Relaxed point defects in Na6Zr14N21 (P-3)

Each is one defect in a periodic cell, named by the atoms that it adds and removes. Nearby atoms may have rearranged, and its site needn't be the most stable one. Unless it was free, the lattice is the bulk crystal's, which may come from another functional.

One interstitial H atom (HN21Na6Zr14), relaxed in r2SCAN with the lattice free:
42
Lattice="-0.0435 -0.0086 -8.3542 -4.333 -7.5261 -0.03 -8.6724 0.0038 -0.0447" pbc="T T T"
N -8.713 -0.007 -8.393
Zr -9.32 -6.814 -6.994
Zr -6.854 -4.652 -6.957
Zr -9.954 -3.605 -6.976
Zr -3.759 -5.759 -6.913
Zr -4.375 -2.509 -6.931
Zr -7.489 -1.422 -6.927
Zr -1.886 -0.365 -6.907
N -11.16 -7.169 -6.055
N -5.644 -6.078 -6.01
N -8.715 -5.027 -6.004
N -3.148 -3.955 -5.964
N -6.242 -2.863 -5.981
N -9.349 -1.826 -6.024
N -3.759 -0.726 -5.962
Na -7.47 -6.423 -4.246
Na -10.611 -5.441 -4.243
Na -4.97 -4.383 -4.2
Na -8.097 -3.141 -4.219
Na -2.509 -2.184 -4.207
Na -5.666 -1.054 -4.211
H -1.259 -0.246 -3.322
N -9.29 -6.813 -2.475
N -9.885 -3.574 -2.463
N -1.854 -0.355 -2.493
N -3.71 -5.701 -2.385
N -6.787 -4.658 -2.445
N -4.319 -2.497 -2.435
N -7.422 -1.452 -2.401
Zr -11.167 -7.157 -1.511
Zr -8.663 -5.032 -1.498
Zr -6.175 -2.86 -1.464
Zr -5.541 -6.022 -1.423
Zr -3.069 -3.925 -1.441
Zr -9.228 -1.837 -1.436
Zr -3.75 -0.724 -1.44
N -7.417 -6.458 -0.08
N -10.514 -5.37 -0.07
N -8.06 -3.214 -0.059
N -5.533 -1.073 -0.054
N -4.961 -4.302 -0.035
N -2.474 -2.136 -0.034
